Relaxed crystal structures

CrBeSi (Fdd2), no spin, relaxed in r2SCAN:
{"group": "Fdd2", "cell": {"a": 4.384, "b": 7.857, "c": 7.384}, "sites": [["Cr", "8a", 0, 0, 0], ["Si", "8a", 0, 0, 0.3421], ["Be", "8a", 0, 0, 0.6723]]}

Cr2AlSi3 (C2), no spin, relaxed in r2SCAN:
{"group": "C2", "cell": {"a": 4.436, "b": 7.783, "c": 4.75, "beta": 118.13}, "sites": [["Cr", "2a", 0, 0, 0], ["Si", "2a", 0, 0.3336, 0], ["Al", "2a", 0, 0.6663, 0], ["Cr", "2b", 0, 0.7542, 0.5], ["Si", "2b", 0, 0.0859, 0.5], ["Si", "2b", 0, 0.4176, 0.5]]}

Cr2MnSi6 (Fmmm), relaxed in r2SCAN:
{"group": "Fmmm", "cell": {"a": 12.988, "b": 4.331, "c": 7.408}, "sites": [["Mn", "4a", 0, 0, 0], ["Cr", "8g", 0.3328, 0, 0], ["Si", "8i", 0, 0, 0.3384], ["Si", "16n", 0.3333, 0, 0.3362]]}

WCr2Si6 (Fmmm), relaxed in r2SCAN:
{"group": "Fmmm", "cell": {"a": 13.205, "b": 4.412, "c": 7.609}, "sites": [["W", "4a", 0, 0, 0], ["Cr", "8g", 0.3323, 0, 0], ["Si", "8i", 0, 0, 0.3365], ["Si", "16n", 0.3301, 0, 0.3365]]}
